Relaxed crystal structures

PtGaSi2 (I4/mmm), relaxed in r2SCAN:
{"group": "I4/mmm", "cell": {"a": 3.458, "c": 11.595}, "sites": [["Pt", "2a", 0, 0, 0], ["Ga", "2b", 0, 0, 0.5], ["Si", "4e", 0, 0, 0.2096]]}

PtGaSi2 (Cmce), relaxed in r2SCAN:
{"group": "Cmce", "cell": {"a": 15.418, "b": 5.741, "c": 5.72}, "sites": [["Pt", "8d", 0.0992, 0, 0], ["Ga", "8f", 0, 0.1588, 0.341], ["Si", "16g", 0.1774, 0.3479, 0.1596]]}

PtGaSi2 (R-3m), relaxed in r2SCAN:
{"group": "R-3m", "cell": {"a": 4.041, "c": 31.409}, "sites": [["Pt", "6c", 0, 0, 0.3891], ["Ga", "6c", 0, 0, 0.6939], ["Si", "6c", 0, 0, 0.0805], ["Si", "6c", 0, 0, 0.1556]]}

PtGaSi2 (Cmcm), relaxed in r2SCAN:
{"group": "Cmcm", "cell": {"a": 3.905, "b": 19.863, "c": 3.952}, "sites": [["Pt", "4c", 0, 0.6689, 0.25], ["Ga", "4c", 0, 0.2474, 0.25], ["Si", "4c", 0, 0.3997, 0.25], ["Si", "4c", 0, 0.9664, 0.25]]}

PtGaSi2 (Cmcm), relaxed in r2SCAN:
{"group": "Cmcm", "cell": {"a": 3.993, "b": 178.343, "c": 3.983}, "sites": [["Pt", "4c", 0, 0.915, 0.25], ["Pt", "4c", 0, 0.6034, 0.25], ["Pt", "4c", 0, 0.881, 0.25], ["Pt", "4c", 0, 0.6381, 0.25], ["Pt", "4c", 0, 0.8463, 0.25], ["Pt", "4c", 0, 0.6728, 0.25], ["Pt", "4c", 0, 0.8116, 0.25], ["Pt", "4c", 0, 0.7075, 0.25], ["Pt", "4c", 0, 0.7769, 0.25], ["Pt", "4c", 0, 0.7422, 0.25], ["Ga", "4c", 0, 0.0937, 0.25], ["Ga", "4c", 0, 0.406, 0.25], ["Ga", "4c", 0, 0.1285, 0.25], ["Ga", "4c", 0, 0.3714, 0.25], ["Ga", "4c", 0, 0.1632, 0.25], ["Ga", "4c", 0, 0.3368, 0.25], ["Ga", "4c", 0, 0.1979, 0.25], ["Ga", "4c", 0, 0.3021, 0.25], ["Ga", "4c", 0, 0.2326, 0.25], ["Ga", "4c", 0, 0.2674, 0.25], ["Si", "4c", 0, 0.1111, 0.25], ["Si", "4c", 0, 0.3887, 0.25], ["Si", "4c", 0, 0.1459, 0.25], ["Si", "4c", 0, 0.3541, 0.25], ["Si", "4c", 0, 0.1806, 0.25], ["Si", "4c", 0, 0.3194, 0.25], ["Si", "4c", 0, 0.2153, 0.25], ["Si", "4c", 0, 0.2847, 0.25], ["Si", "4c", 0, 0.25, 0.25], ["Si", "4c", 0, 0.0037, 0.25], ["Si", "4c", 0, 0.5111, 0.25], ["Si", "4c", 0, 0.4814, 0.25], ["Si", "4c", 0, 0.974, 0.25], ["Si", "4c", 0, 0.0334, 0.25], ["Si", "4c", 0, 0.5408, 0.25], ["Si", "4c", 0, 0.4517, 0.25], ["Si", "4c", 0, 0.9443, 0.25], ["Si", "4c", 0, 0.0631, 0.25], ["Si", "4c", 0, 0.5705, 0.25], ["Si", "4c", 0, 0.4222, 0.25]]}

PtGaSi2 (P-3m1), relaxed in r2SCAN:
{"group": "P-3m1", "cell": {"a": 4.1, "c": 9.154}, "sites": [["Pt", "2d", "1/3", "2/3", 0.1792], ["Si", "2d", "2/3", "1/3", 0.0885], ["Ga", "2c", 0, 0, 0.2783], ["Si", "2d", "1/3", "2/3", 0.4538]]}

PtGaSi2 (C2/m), relaxed in r2SCAN:
{"group": "C2/m", "cell": {"a": 5.843, "b": 5.79, "c": 8.519, "beta": 111.18}, "sites": [["Pt", "4i", 0.3528, 0, 0.203], ["Ga", "4g", 0, 0.2581, 0], ["Si", "8j", 0.1231, 0.2038, 0.361]]}

PtGaSi2 (P-3m1), relaxed in r2SCAN:
{"group": "P-3m1", "cell": {"a": 3.995, "c": 102.291}, "sites": [["Pt", "2d", "2/3", "1/3", 0.0159], ["Pt", "2c", 0, 0, 0.0533], ["Pt", "2d", "1/3", "2/3", 0.0851], ["Pt", "2d", "2/3", "1/3", 0.1226], ["Pt", "2c", 0, 0, 0.1543], ["Pt", "2d", "1/3", "2/3", 0.1917], ["Pt", "2d", "2/3", "1/3", 0.2235], ["Pt", "2c", 0, 0, 0.2611], ["Pt", "2d", "1/3", "2/3", 0.2928], ["Pt", "2d", "2/3", "1/3", 0.3294], ["Ga", "2c", 0, 0, 0.0273], ["Ga", "2d", "2/3", "1/3", 0.0419], ["Ga", "2d", "2/3", "1/3", 0.0965], ["Ga", "2d", "1/3", "2/3", 0.1111], ["Ga", "2d", "1/3", "2/3", 0.1658], ["Ga", "2c", 0, 0, 0.1803], ["Ga", "2c", 0, 0, 0.235], ["Ga", "2d", "2/3", "1/3", 0.2495], ["Ga", "2d", "2/3", "1/3", 0.304], ["Ga", "2d", "1/3", "2/3", 0.3191], ["Si", "2d", "1/3", "2/3", 0.008], ["Si", "2d", "1/3", "2/3", 0.0612], ["Si", "2c", 0, 0, 0.0772], ["Si", "2c", 0, 0, 0.1304], ["Si", "2d", "2/3", "1/3", 0.1464], ["Si", "2d", "2/3", "1/3", 0.1996], ["Si", "2d", "1/3", "2/3", 0.2156], ["Si", "2d", "1/3", "2/3", 0.2689], ["Si", "2c", 0, 0, 0.2849], ["Si", "2c", 0, 0, 0.3368], ["Si", "2c", 0, 0, 0.3599], ["Si", "2d", "1/3", "2/3", 0.3669], ["Si", "2d", "1/3", "2/3", 0.39], ["Si", "2d", "2/3", "1/3", 0.3972], ["Si", "2d", "2/3", "1/3", 0.4203], ["Si", "2c", 0, 0, 0.4275], ["Si", "2c", 0, 0, 0.4506], ["Si", "2d", "1/3", "2/3", 0.4579], ["Si", "2d", "1/3", "2/3", 0.4812], ["Si", "2c", 0, 0, 0.4885]]}

PtGaSi2 (C2/m), relaxed in r2SCAN:
{"group": "C2/m", "cell": {"a": 16.654, "b": 3.937, "c": 4.195, "beta": 102.37}, "sites": [["Pt", "4i", 0.1495, 0, 0.1697], ["Ga", "4i", 0.2484, 0, 0.7436], ["Si", "4i", 0.073, 0, 0.5882], ["Si", "4i", 0.4339, 0, 0.0583]]}

PtGaSi2 (P-1), relaxed in r2SCAN:
{"group": "P-1", "cell": {"a": 3.917, "b": 4.144, "c": 25.818, "alpha": 94.77, "beta": 87.84, "gamma": 95.29}, "sites": [["Ga", "2i", 0.247, 0.7527, 0.0023], ["Pt", "2i", 0.2404, 0.2837, 0.0652], ["Si", "2i", 0.2341, 0.8093, 0.1151], ["Si", "2i", 0.729, 0.3207, 0.1216], ["Pt", "2i", 0.7229, 0.8461, 0.1718], ["Ga", "2i", 0.2102, 0.8892, 0.2382], ["Ga", "2i", 0.7247, 0.3753, 0.2342], ["Pt", "2i", 0.213, 0.4187, 0.3009], ["Si", "2i", 0.1988, 0.9486, 0.3489], ["Si", "2i", 0.6865, 0.5986, 0.3603], ["Si", "2i", 0.5215, 0.218, 0.4223], ["Si", "2i", 0.0086, 0.2372, 0.4753]]}

PtGaSi2 (R-3m), relaxed in r2SCAN:
{"group": "R-3m", "cell": {"a": 4.014, "c": 92.152}, "sites": [["Pt", "6c", 0, 0, 0.3542], ["Pt", "6c", 0, 0, 0.0561], ["Pt", "6c", 0, 0, 0.7627], ["Ga", "6c", 0, 0, 0.6747], ["Ga", "6c", 0, 0, 0.7345], ["Ga", "6c", 0, 0, 0.085], ["Si", "6c", 0, 0, 0.0295], ["Si", "6c", 0, 0, 0.3806], ["Si", "6c", 0, 0, 0.437], ["Si", "6c", 0, 0, 0.4626], ["Si", "6c", 0, 0, 0.137], ["Si", "6c", 0, 0, 0.1627]]}

PtGaSi2 (R-3m), relaxed in r2SCAN:
{"group": "R-3m", "cell": {"a": 3.978, "c": 124.789}, "sites": [["Pt", "6c", 0, 0, 0.0437], ["Pt", "6c", 0, 0, 0.2336], ["Pt", "6c", 0, 0, 0.3202], ["Pt", "6c", 0, 0, 0.4074], ["Ga", "6c", 0, 0, 0.0228], ["Ga", "6c", 0, 0, 0.0646], ["Ga", "6c", 0, 0, 0.2987], ["Ga", "6c", 0, 0, 0.3858], ["Si", "6c", 0, 0, 0.1074], ["Si", "6c", 0, 0, 0.1264], ["Si", "6c", 0, 0, 0.1821], ["Si", "6c", 0, 0, 0.201], ["Si", "6c", 0, 0, 0.2532], ["Si", "6c", 0, 0, 0.3399], ["Si", "6c", 0, 0, 0.4271], ["Si", "6c", 0, 0, 0.4905]]}
